Relaxed structures from a DFT study of Ni at the coincidence interface of Mo(110) with β-Si3N4(0001)

They can include metastable forms and reference structures, such as a clean host or a free molecule. Learned potentials proposed many of the starting structures, and made any amorphous part.

A periodic cell (Mo89N64NiSi48), relaxed in r2SCAN with the first 43 atoms held:
202
Lattice="0 7.7175 0 -13.6428 0 0 -1.589 -1.1952 25.0863" pbc="T T T"
Mo -8.42 0.877 0.298
Mo -11.044 1.123 0.42
Mo -5.679 1.087 0.377
Mo -12.134 3.573 0.398
Mo -6.43 3.648 0.365
Mo -1.152 3.65 0.389
Mo -9.145 3.692 0.401
Mo -12.894 6.326 0.419
Mo -1.97 6.362 0.403
Mo -0.095 1.065 0.539
Mo -3.803 3.901 0.468
Mo -4.747 6.328 0.488
Mo -2.956 1.171 0.599
Mo -10.226 6.048 0.669
Mo -7.429 6.262 0.733
N -11.529 1.501 22.033
N -2.222 1.028 22.066
N -6.637 1.457 22.091
Si -14.833 2.458 22.116
N -9.056 4.964 22.099
N -4.761 5.199 22.065
N -13.46 5.405 22.12
Si -10.848 -0.092 22.189
Si -8.401 1.648 22.213
Si -4.013 3.615 22.18
N -2.261 3.849 22.215
Si -1.586 5.47 22.223
Si -7.99 6.339 22.232
N -9.079 0.025 22.329
N -4.514 -0.034 23.431
Si -12.052 2.371 23.426
N -13.751 2.521 23.428
Si -2.784 0.249 23.51
Si -5.623 1.343 23.496
Si -12.49 5.491 23.542
Si -5.175 6.053 23.508
N -11.491 -0.788 23.635
N -8.998 2.539 23.582
N -4.45 2.666 23.573
N -11.335 4.028 23.596
Si -9.538 4.213 23.588
N -6.906 6.341 23.62
N -2.11 6.243 23.74
Mo -10.155 2.349 2.578
Mo -7.41 2.394 2.605
Mo -0.172 4.969 2.606
Mo -11.984 7.509 2.645
Mo -6.501 -0.114 2.724
Mo -12.906 2.386 2.703
Mo -4.703 2.433 2.68
Mo -1.973 2.439 2.66
Mo -11.082 4.903 2.686
Mo -8.313 4.918 2.747
Mo -5.596 4.962 2.726
Mo -2.884 5.004 2.681
Mo -9.251 7.541 2.688
Mo -3.81 7.55 2.684
Mo -1.073 7.53 2.675
Mo -13.809 1.104 4.895
Mo -11.076 1.091 4.904
Mo -8.357 1.098 4.889
Mo -5.607 1.109 4.894
Mo -2.881 1.107 4.913
Mo -11.99 3.652 4.893
Mo -9.255 3.651 4.893
Mo -6.515 3.663 4.916
Mo -3.78 3.678 4.912
Mo -1.071 3.687 4.916
Mo -12.892 6.24 4.89
Mo -10.175 6.238 4.903
Mo -7.435 6.243 4.922
Mo -4.705 6.244 4.921
Mo -1.973 6.252 4.915
Mo -11.996 -0.193 7.123
Mo -9.253 -0.19 7.119
Mo -6.516 -0.188 7.147
Mo -3.778 -0.178 7.147
Mo -1.072 -0.19 7.139
Mo -12.903 2.382 7.129
Mo -10.17 2.376 7.118
Mo -7.422 2.391 7.12
Mo -4.683 2.392 7.137
Mo -13.803 4.948 7.147
Mo -11.091 4.945 7.131
Mo -8.354 4.952 7.119
Mo -5.591 4.963 7.146
Mo -1.974 2.392 7.153
Mo -2.88 4.975 7.165
Mo -5.626 1.041 9.321
Mo -11.085 1.105 9.331
Mo -8.335 1.098 9.33
Mo -9.251 3.656 9.336
Mo -6.536 3.682 9.301
Mo -10.166 6.199 9.345
Mo -12.907 6.254 9.343
Mo -13.836 1.137 9.395
Mo -2.875 1.058 9.398
Mo -11.97 3.632 9.394
Mo -3.788 3.675 9.398
Mo -1.079 3.675 9.391
Mo -7.424 6.219 9.351
Mo -4.714 6.227 9.435
Mo -1.989 6.255 9.42
Mo -12.004 -0.225 11.422
Mo -9.208 -0.174 11.408
Mo -4.761 2.414 11.375
Mo -7.409 2.398 11.487
Mo -13.593 4.956 11.476
Mo -6.494 -0.11 11.63
Mo -12.945 2.277 11.609
Mo -10.234 2.31 11.592
Mo -8.333 4.832 11.559
Mo -10.999 4.975 11.589
Mo -5.658 5.036 11.646
Ni -1.07 -0.179 11.696
Mo -2.079 2.235 11.734
Mo -2.834 5.029 11.651
Mo -3.779 -0.044 11.752
N -2.354 0.675 13.114
N -2.377 3.633 13.325
N -11.567 1.429 13.362
Si -1.34 6.148 13.396
N -6.796 1.325 13.453
Si -4.124 3.54 13.495
N -9.109 4.974 13.525
N -4.666 5.209 13.499
Si -10.923 -0.274 13.556
Si -8.534 1.596 13.579
Si -14.318 3.384 13.581
Si -8.016 6.343 13.574
N -9.183 -0.039 13.655
N -13.666 5.038 13.766
N -4.591 0.029 14.72
Si -2.833 0.265 14.8
Si -5.704 1.408 14.832
N -11.362 3.873 14.833
Si -12.045 2.248 14.857
Si -9.609 4.081 14.902
Si -5.251 6.114 14.861
N -13.785 2.503 14.972
N -8.921 2.479 15.013
N -4.624 2.786 14.969
Si -12.441 5.236 14.998
N -7.008 6.28 14.989
N -1.997 6.467 14.959
N -11.459 6.676 15.014
N -2.324 1.101 16.276
N -11.595 1.414 16.336
N -6.629 1.436 16.344
Si -1.228 2.478 16.324
N -2.278 3.9 16.265
N -4.77 5.294 16.34
Si -10.862 -0.185 16.416
N -9.101 -0.002 16.398
Si -8.386 1.613 16.416
Si -4.046 3.684 16.35
N -9.113 4.905 16.376
N -13.43 5.308 16.435
Si -1.544 5.508 16.352
Si -8.04 6.302 16.409
N -4.565 0.026 17.736
Si -2.807 0.224 17.739
Si -5.615 1.443 17.77
Si -12.115 2.277 17.762
N -13.887 2.422 17.776
N -8.865 2.478 17.848
N -4.55 2.853 17.798
N -11.391 3.887 17.794
Si -9.624 4.071 17.817
Si -5.281 6.13 17.784
N -7.047 6.289 17.843
N -2.046 6.347 17.801
Si -12.435 5.308 17.853
N -11.37 6.715 17.864
N -2.287 1.038 19.2
N -11.606 1.445 19.209
N -6.598 1.47 19.226
Si -1.229 2.453 19.217
Si -4.033 3.678 19.249
N -2.273 3.875 19.231
N -4.794 5.271 19.223
Si -10.843 -0.146 19.289
N -9.083 0.028 19.319
Si -8.363 1.638 19.291
N -9.102 4.914 19.254
N -13.434 5.352 19.28
Si -1.564 5.49 19.266
Si -8.037 6.322 19.295
Si -2.799 0.194 20.646
Si -12.103 2.324 20.625
N -13.869 2.453 20.64
N -11.36 -0.96 20.744
N -4.561 0.007 20.676
Si -5.607 1.431 20.662
N -8.863 2.485 20.729
N -4.521 2.817 20.688
N -11.384 3.935 20.713
Si -9.606 4.09 20.704
Si -12.43 5.355 20.706
Si -5.279 6.108 20.67
N -7.037 6.313 20.731
N -2.073 6.308 20.726

A periodic cell (Mo90N64NiSi48, net moment 0.7 μB), relaxed in r2SCAN with the first 43 atoms held:
203
Lattice="0 7.7175 0 -13.6428 0 0 -1.589 -1.1952 25.0863" pbc="T T T"
Mo -8.42 0.877 0.298
Mo -11.044 1.123 0.42
Mo -5.679 1.087 0.377
Mo -12.134 3.573 0.398
Mo -6.43 3.648 0.365
Mo -1.152 3.65 0.389
Mo -9.145 3.692 0.401
Mo -12.894 6.326 0.419
Mo -1.97 6.362 0.403
Mo -0.095 1.065 0.539
Mo -3.803 3.901 0.468
Mo -4.747 6.328 0.488
Mo -2.956 1.171 0.599
Mo -10.226 6.048 0.669
Mo -7.429 6.262 0.733
N -11.529 1.501 22.033
N -2.222 1.028 22.066
N -6.637 1.457 22.091
Si -14.833 2.458 22.116
N -9.056 4.964 22.099
N -4.761 5.199 22.065
N -13.46 5.405 22.12
Si -10.848 -0.092 22.189
Si -8.401 1.648 22.213
Si -4.013 3.615 22.18
N -2.261 3.849 22.215
Si -1.586 5.47 22.223
Si -7.99 6.339 22.232
N -9.079 0.025 22.329
N -4.514 -0.034 23.431
Si -12.052 2.371 23.426
N -13.751 2.521 23.428
Si -2.784 0.249 23.51
Si -5.623 1.343 23.496
Si -12.49 5.491 23.542
Si -5.175 6.053 23.508
N -11.491 -0.788 23.635
N -8.998 2.539 23.582
N -4.45 2.666 23.573
N -11.335 4.028 23.596
Si -9.538 4.213 23.588
N -6.906 6.341 23.62
N -2.11 6.243 23.74
Mo -10.153 2.35 2.572
Mo -7.411 2.396 2.598
Mo -0.17 4.97 2.598
Mo -11.982 7.51 2.638
Mo -6.501 -0.11 2.716
Mo -12.903 2.388 2.694
Mo -4.704 2.436 2.67
Mo -1.974 2.442 2.651
Mo -11.079 4.904 2.678
Mo -8.312 4.919 2.74
Mo -5.596 4.963 2.718
Mo -2.883 5.008 2.673
Mo -9.248 7.542 2.679
Mo -1.072 7.533 2.666
Mo -3.812 7.552 2.676
Mo -13.805 1.107 4.877
Mo -11.067 1.091 4.885
Mo -8.352 1.101 4.878
Mo -5.61 1.115 4.883
Mo -2.883 1.112 4.899
Mo -11.986 3.653 4.879
Mo -9.25 3.655 4.882
Mo -6.515 3.669 4.904
Mo -3.783 3.685 4.898
Mo -1.069 3.692 4.896
Mo -12.889 6.242 4.876
Mo -10.17 6.241 4.889
Mo -7.432 6.248 4.913
Mo -4.709 6.248 4.909
Mo -1.976 6.255 4.894
Mo -11.987 -0.187 7.104
Mo -9.244 -0.186 7.106
Mo -6.516 -0.182 7.135
Mo -3.79 -0.175 7.123
Mo -1.069 -0.18 7.114
Mo -12.892 2.39 7.101
Mo -10.157 2.377 7.096
Mo -7.421 2.398 7.112
Mo -4.694 2.4 7.115
Mo -1.984 2.399 7.12
Mo -11.074 4.95 7.11
Mo -13.802 4.953 7.114
Mo -8.346 4.958 7.107
Mo -5.594 4.968 7.135
Mo -2.884 4.981 7.142
Mo -5.624 1.048 9.31
Mo -11.078 1.111 9.302
Mo -8.324 1.105 9.316
Mo -2.905 1.082 9.348
Mo -13.83 1.151 9.333
Mo -11.957 3.66 9.335
Mo -9.247 3.66 9.333
Mo -6.528 3.688 9.293
Mo -1.073 3.679 9.35
Mo -12.889 6.24 9.315
Mo -10.154 6.216 9.334
Mo -7.421 6.227 9.348
Mo -3.78 3.689 9.385
Mo -4.728 6.239 9.425
Mo -2.004 6.24 9.353
Mo -12.027 -0.228 11.411
Mo -1.084 -0.207 11.448
Mo -9.214 -0.143 11.402
Mo -4.739 2.415 11.371
Mo -10.186 2.347 11.543
Mo -12.851 2.391 11.54
Mo -7.394 2.413 11.487
Mo -13.63 4.932 11.47
Mo -6.481 -0.081 11.626
Mo -8.308 4.846 11.551
Mo -10.976 5.023 11.573
Mo -5.653 5.017 11.647
Mo -2.84 4.997 11.626
Mo -3.78 -0.068 11.706
Mo -2.058 2.297 11.715
N -2.309 0.734 13.197
N -2.362 3.688 13.346
Ni -13.854 0.918 13.428
N -6.801 1.332 13.452
N -11.662 1.396 13.465
Si -4.105 3.534 13.494
N -9.149 4.986 13.517
N -4.684 5.195 13.502
Si -1.142 6.305 13.534
Si -10.937 -0.274 13.566
Si -8.539 1.603 13.57
Si -14.314 3.434 13.581
Si -8.038 6.348 13.57
N -9.195 -0.028 13.658
N -13.616 5.043 13.804
N -4.609 0.02 14.727
Si -2.866 0.251 14.831
Si -5.708 1.41 14.829
Si -12.016 2.267 14.932
N -11.351 3.872 14.89
Si -9.6 4.087 14.908
Si -5.268 6.101 14.858
N -13.799 2.472 14.97
N -8.924 2.481 15.012
N -4.613 2.776 14.969
Si -12.413 5.237 15.041
N -7.024 6.275 14.984
N -2.043 6.437 15
N -11.438 6.669 15.041
N -2.332 1.089 16.297
N -6.63 1.438 16.344
N -2.284 3.886 16.289
N -4.784 5.285 16.34
Si -10.852 -0.19 16.437
N -9.098 0.002 16.408
N -11.59 1.41 16.381
Si -8.385 1.616 16.417
Si -1.249 2.467 16.351
Si -4.057 3.677 16.353
N -9.11 4.906 16.384
Si -1.559 5.493 16.38
Si -8.041 6.303 16.411
N -13.435 5.298 16.456
N -4.569 0.02 17.741
Si -2.813 0.214 17.758
Si -5.618 1.439 17.771
Si -12.115 2.278 17.795
N -13.889 2.419 17.785
N -4.555 2.848 17.802
N -11.393 3.886 17.815
Si -9.623 4.071 17.823
Si -5.286 6.124 17.786
N -7.049 6.29 17.845
N -2.054 6.338 17.823
N -8.866 2.479 17.85
Si -12.438 5.305 17.874
N -11.37 6.71 17.879
N -2.289 1.035 19.209
N -11.607 1.442 19.228
N -6.6 1.467 19.227
Si -1.234 2.451 19.228
N -2.277 3.871 19.241
N -4.797 5.267 19.224
Si -10.841 -0.149 19.301
N -9.084 0.028 19.323
Si -8.363 1.638 19.292
Si -4.037 3.675 19.252
N -9.101 4.914 19.258
N -13.438 5.349 19.294
Si -1.568 5.484 19.282
Si -8.037 6.322 19.298
Si -12.104 2.326 20.635
N -13.868 2.453 20.643
N -11.359 -0.964 20.75
N -4.563 0.005 20.677
Si -2.803 0.192 20.653
Si -5.609 1.429 20.664
N -8.863 2.485 20.729
N -4.524 2.815 20.69
N -11.383 3.934 20.719
Si -9.605 4.09 20.707
Si -12.429 5.354 20.714
Si -5.28 6.106 20.672
N -7.038 6.313 20.731
N -2.078 6.307 20.733

A periodic cell (Mo89N64NiSi48), relaxed in r2SCAN with the first 43 atoms held:
202
Lattice="0 7.7175 0 -13.6428 0 0 -1.589 -1.1952 25.0863" pbc="T T T"
Mo -8.42 0.877 0.298
Mo -11.044 1.123 0.42
Mo -5.679 1.087 0.377
Mo -12.134 3.573 0.398
Mo -6.43 3.648 0.365
Mo -1.152 3.65 0.389
Mo -9.145 3.692 0.401
Mo -12.894 6.326 0.419
Mo -1.97 6.362 0.403
Mo -0.095 1.065 0.539
Mo -3.803 3.901 0.468
Mo -4.747 6.328 0.488
Mo -2.956 1.171 0.599
Mo -10.226 6.048 0.669
Mo -7.429 6.262 0.733
N -11.529 1.501 22.033
N -2.222 1.028 22.066
N -6.637 1.457 22.091
Si -14.833 2.458 22.116
N -9.056 4.964 22.099
N -4.761 5.199 22.065
N -13.46 5.405 22.12
Si -10.848 -0.092 22.189
Si -8.401 1.648 22.213
Si -4.013 3.615 22.18
N -2.261 3.849 22.215
Si -1.586 5.47 22.223
Si -7.99 6.339 22.232
N -9.079 0.025 22.329
N -4.514 -0.034 23.431
Si -12.052 2.371 23.426
N -13.751 2.521 23.428
Si -2.784 0.249 23.51
Si -5.623 1.343 23.496
Si -12.49 5.491 23.542
Si -5.175 6.053 23.508
N -11.491 -0.788 23.635
N -8.998 2.539 23.582
N -4.45 2.666 23.573
N -11.335 4.028 23.596
Si -9.538 4.213 23.588
N -6.906 6.341 23.62
N -2.11 6.243 23.74
Mo -10.162 2.357 2.579
Mo -7.416 2.4 2.604
Mo -0.176 4.975 2.603
Mo -11.989 7.516 2.644
Mo -6.506 -0.107 2.72
Mo -12.911 2.392 2.697
Mo -4.71 2.438 2.677
Mo -1.981 2.448 2.658
Mo -11.086 4.909 2.682
Mo -8.317 4.923 2.746
Mo -5.6 4.966 2.725
Mo -2.89 5.011 2.679
Mo -9.253 7.548 2.68
Mo -1.079 7.537 2.672
Mo -3.817 7.556 2.681
Mo -13.822 1.116 4.884
Mo -11.082 1.099 4.891
Mo -8.364 1.111 4.883
Mo -5.618 1.122 4.894
Mo -2.897 1.117 4.912
Mo -12.004 3.664 4.893
Mo -9.264 3.662 4.888
Mo -6.524 3.672 4.911
Mo -3.794 3.693 4.914
Mo -1.083 3.697 4.905
Mo -12.906 6.249 4.883
Mo -10.184 6.251 4.896
Mo -7.444 6.255 4.921
Mo -4.72 6.255 4.92
Mo -1.987 6.263 4.909
Mo -12.017 -0.168 7.108
Mo -9.263 -0.169 7.105
Mo -6.534 -0.176 7.148
Mo -3.8 -0.17 7.146
Mo -1.086 -0.173 7.137
Mo -12.92 2.4 7.113
Mo -10.178 2.393 7.109
Mo -7.445 2.409 7.128
Mo -4.716 2.406 7.133
Mo -2.001 2.411 7.137
Mo -13.824 4.971 7.141
Mo -11.092 4.966 7.114
Mo -8.36 4.959 7.105
Mo -5.612 4.977 7.15
Mo -2.902 4.987 7.161
Mo -11.105 1.121 9.322
Mo -8.357 1.118 9.341
Mo -5.648 1.055 9.322
Mo -6.569 3.703 9.311
Mo -12.885 6.243 9.331
Mo -10.15 6.265 9.267
Mo -2.922 1.09 9.372
Mo -13.863 1.159 9.358
Mo -11.996 3.631 9.36
Mo -9.3 3.687 9.36
Mo -3.814 3.699 9.399
Mo -1.103 3.707 9.391
Mo -7.465 6.232 9.352
Mo -4.757 6.242 9.446
Mo -2.021 6.274 9.424
Ni -11.031 5.084 11.238
Mo -9.265 -0.192 11.425
Mo -4.784 2.427 11.377
Mo -1.043 -0.17 11.535
Mo -12.027 -0.111 11.461
Mo -7.445 2.415 11.5
Mo -13.657 4.989 11.456
Mo -6.528 -0.093 11.624
Mo -10.193 2.299 11.6
Mo -12.912 2.391 11.555
Mo -8.374 4.814 11.621
Mo -5.714 5.051 11.646
Mo -2.112 2.267 11.729
Mo -2.868 5.01 11.668
Mo -3.807 -0.073 11.784
N -2.332 0.677 13.135
N -11.555 1.414 13.349
N -6.795 1.327 13.45
N -2.355 3.65 13.362
Si -4.104 3.52 13.497
N -4.657 5.19 13.49
Si -1.326 6.102 13.464
Si -10.901 -0.285 13.567
Si -8.537 1.576 13.593
Si -14.292 3.36 13.577
N -8.925 4.913 13.58
Si -7.949 6.346 13.6
N -9.16 -0.072 13.672
N -13.636 5.004 13.765
N -4.571 0.025 14.696
Si -2.813 0.259 14.802
Si -5.694 1.4 14.83
N -11.323 3.85 14.835
Si -12.022 2.231 14.851
Si -9.57 4.063 14.918
Si -5.217 6.106 14.864
N -8.916 2.449 15.031
N -13.764 2.477 14.968
N -4.611 2.775 14.973
Si -12.412 5.203 14.992
N -6.96 6.307 15.021
N -2.012 6.438 14.994
N -11.429 6.644 15.009
N -2.306 1.087 16.279
N -11.581 1.391 16.333
N -6.614 1.427 16.347
Si -1.207 2.461 16.324
N -2.259 3.88 16.28
N -4.744 5.284 16.344
Si -10.843 -0.206 16.417
N -9.083 -0.021 16.41
Si -8.372 1.594 16.428
Si -4.028 3.67 16.355
N -9.084 4.891 16.389
N -13.411 5.29 16.431
Si -1.53 5.486 16.373
Si -8.014 6.29 16.421
N -4.55 0.017 17.733
Si -2.792 0.213 17.741
Si -5.602 1.434 17.772
Si -12.099 2.262 17.759
N -13.871 2.409 17.777
N -4.539 2.844 17.803
N -11.376 3.872 17.796
Si -9.609 4.059 17.823
Si -5.264 6.12 17.786
N -2.031 6.336 17.813
N -8.854 2.464 17.855
Si -12.421 5.292 17.853
N -7.029 6.279 17.856
N -11.357 6.7 17.866
N -2.278 1.032 19.2
N -11.597 1.435 19.211
N -6.589 1.462 19.227
Si -1.219 2.446 19.216
N -2.263 3.868 19.237
N -4.781 5.265 19.228
Si -10.834 -0.156 19.291
N -9.074 0.019 19.324
Si -8.354 1.629 19.296
Si -4.022 3.672 19.253
N -9.092 4.906 19.259
N -13.424 5.342 19.281
Si -1.553 5.481 19.274
Si -8.027 6.314 19.3
Si -2.794 0.191 20.645
Si -12.099 2.319 20.623
N -13.864 2.448 20.642
N -11.356 -0.965 20.746
N -4.556 0.004 20.676
Si -5.602 1.428 20.664
N -8.859 2.481 20.73
N -4.517 2.813 20.691
N -11.379 3.93 20.714
Si -9.602 4.086 20.706
Si -12.425 5.35 20.708
Si -5.274 6.105 20.67
N -7.032 6.31 20.736
N -2.068 6.306 20.728

A periodic cell (Mo89N64NiSi48), relaxed in r2SCAN with the first 43 atoms held:
202
Lattice="0 7.7175 0 -13.6428 0 0 -1.589 -1.1952 25.0863" pbc="T T T"
Mo -8.42 0.877 0.298
Mo -11.044 1.123 0.42
Mo -5.679 1.087 0.377
Mo -12.134 3.573 0.398
Mo -6.43 3.648 0.365
Mo -1.152 3.65 0.389
Mo -9.145 3.692 0.401
Mo -12.894 6.326 0.419
Mo -1.97 6.362 0.403
Mo -0.095 1.065 0.539
Mo -3.803 3.901 0.468
Mo -4.747 6.328 0.488
Mo -2.956 1.171 0.599
Mo -10.226 6.048 0.669
Mo -7.429 6.262 0.733
N -11.529 1.501 22.033
N -2.222 1.028 22.066
N -6.637 1.457 22.091
Si -14.833 2.458 22.116
N -9.056 4.964 22.099
N -4.761 5.199 22.065
N -13.46 5.405 22.12
Si -10.848 -0.092 22.189
Si -8.401 1.648 22.213
Si -4.013 3.615 22.18
N -2.261 3.849 22.215
Si -1.586 5.47 22.223
Si -7.99 6.339 22.232
N -9.079 0.025 22.329
N -4.514 -0.034 23.431
Si -12.052 2.371 23.426
N -13.751 2.521 23.428
Si -2.784 0.249 23.51
Si -5.623 1.343 23.496
Si -12.49 5.491 23.542
Si -5.175 6.053 23.508
N -11.491 -0.788 23.635
N -8.998 2.539 23.582
N -4.45 2.666 23.573
N -11.335 4.028 23.596
Si -9.538 4.213 23.588
N -6.906 6.341 23.62
N -2.11 6.243 23.74
Mo -10.15 2.36 2.579
Mo -7.404 2.405 2.605
Mo -0.164 4.978 2.606
Mo -11.979 7.519 2.646
Mo -6.494 -0.102 2.719
Mo -12.898 2.394 2.7
Mo -4.696 2.442 2.677
Mo -1.966 2.447 2.66
Mo -11.074 4.912 2.688
Mo -8.307 4.927 2.748
Mo -5.587 4.971 2.727
Mo -2.876 5.012 2.679
Mo -1.067 7.539 2.675
Mo -9.244 7.552 2.683
Mo -3.802 7.558 2.683
Mo -13.794 1.119 4.894
Mo -11.063 1.108 4.903
Mo -8.344 1.116 4.885
Mo -5.595 1.126 4.894
Mo -2.868 1.124 4.913
Mo -11.981 3.673 4.898
Mo -9.242 3.67 4.893
Mo -6.501 3.681 4.916
Mo -3.765 3.699 4.912
Mo -1.055 3.702 4.913
Mo -12.882 6.255 4.894
Mo -10.162 6.257 4.903
Mo -7.421 6.263 4.92
Mo -4.694 6.262 4.917
Mo -1.958 6.269 4.914
Mo -11.98 -0.167 7.129
Mo -9.23 -0.163 7.116
Mo -6.499 -0.159 7.141
Mo -3.759 -0.162 7.143
Mo -1.054 -0.155 7.143
Mo -12.887 2.413 7.137
Mo -10.145 2.402 7.111
Mo -7.405 2.419 7.12
Mo -4.667 2.415 7.13
Mo -1.957 2.423 7.146
Mo -11.065 4.972 7.127
Mo -8.334 4.981 7.12
Mo -5.569 4.989 7.146
Mo -13.788 4.979 7.154
Mo -2.856 4.997 7.158
Mo -11.054 1.136 9.322
Mo -8.307 1.136 9.323
Mo -5.604 1.075 9.318
Mo -9.229 3.688 9.34
Mo -6.511 3.71 9.3
Mo -12.862 6.268 9.344
Mo -2.882 1.114 9.401
Mo -13.817 1.183 9.381
Mo -11.935 3.68 9.382
Mo -3.753 3.718 9.386
Mo -1.052 3.708 9.434
Mo -10.144 6.243 9.355
Mo -7.396 6.25 9.357
Mo -4.7 6.267 9.411
Mo -1.952 6.284 9.428
Mo -9.163 -0.136 11.401
Mo -4.736 2.434 11.355
Mo -12.018 -0.108 11.479
Mo -12.838 2.403 11.544
Mo -7.382 2.426 11.503
Mo -13.549 4.988 11.535
Mo -6.448 -0.072 11.628
Mo -1.051 -0.128 11.59
Mo -10.159 2.358 11.587
Mo -8.283 4.843 11.552
Mo -2.846 4.996 11.638
Mo -10.93 5.065 11.621
Mo -3.75 -0.037 11.669
Mo -5.609 5.052 11.651
Ni -2.167 2.159 11.906
N -2.37 0.622 13.128
N -2.4 3.629 13.25
N -11.557 1.392 13.331
N -6.794 1.32 13.456
Si -14.337 3.285 13.481
Si -4.147 3.512 13.51
N -9.18 4.981 13.509
N -4.711 5.158 13.541
Si -1.38 6.056 13.463
Si -10.899 -0.324 13.573
Si -8.53 1.59 13.585
Si -8.036 6.319 13.577
N -9.173 -0.046 13.66
N -13.703 4.967 13.789
N -4.624 -0.004 14.751
Si -2.871 0.234 14.805
Si -5.715 1.38 14.846
Si -12.079 2.205 14.826
N -11.389 3.831 14.835
N -13.825 2.432 14.919
Si -9.64 4.063 14.899
Si -5.278 6.083 14.88
N -8.925 2.473 15.015
N -4.622 2.745 14.983
Si -12.469 5.191 15.002
N -7.037 6.252 14.992
N -2.058 6.42 14.989
N -11.473 6.637 15.018
N -2.343 1.069 16.274
N -11.619 1.39 16.319
Si -1.243 2.442 16.297
N -2.294 3.867 16.26
Si -10.884 -0.206 16.416
N -9.123 -0.015 16.4
N -6.647 1.417 16.353
Si -8.403 1.6 16.42
Si -4.06 3.656 16.358
N -9.139 4.892 16.373
N -13.451 5.283 16.442
N -4.794 5.262 16.355
Si -1.569 5.473 16.371
Si -8.064 6.286 16.412
N -4.58 0.005 17.746
Si -2.821 0.203 17.741
Si -12.129 2.261 17.748
Si -5.628 1.423 17.776
N -13.9 2.403 17.755
N -4.56 2.83 17.808
N -11.406 3.871 17.793
Si -9.641 4.059 17.818
Si -5.297 6.11 17.79
N -7.064 6.275 17.843
N -2.063 6.325 17.813
N -8.879 2.467 17.851
Si -12.449 5.291 17.856
N -11.386 6.7 17.868
N -2.293 1.025 19.197
N -11.617 1.436 19.202
N -6.608 1.459 19.233
Si -1.236 2.44 19.206
N -2.28 3.862 19.232
N -4.805 5.256 19.229
Si -10.853 -0.154 19.288
N -9.093 0.021 19.32
Si -8.372 1.63 19.293
Si -4.04 3.665 19.252
N -9.113 4.906 19.253
N -13.443 5.34 19.286
Si -1.572 5.477 19.274
Si -8.048 6.314 19.296
Si -2.802 0.189 20.647
Si -12.108 2.318 20.62
N -13.873 2.446 20.634
N -11.365 -0.964 20.746
N -4.565 0.001 20.678
Si -5.61 1.425 20.664
N -8.867 2.482 20.73
N -4.524 2.81 20.693
N -11.388 3.929 20.714
Si -9.611 4.086 20.706
Si -12.433 5.351 20.706
Si -5.284 6.103 20.671
N -7.043 6.309 20.73
N -2.078 6.303 20.73
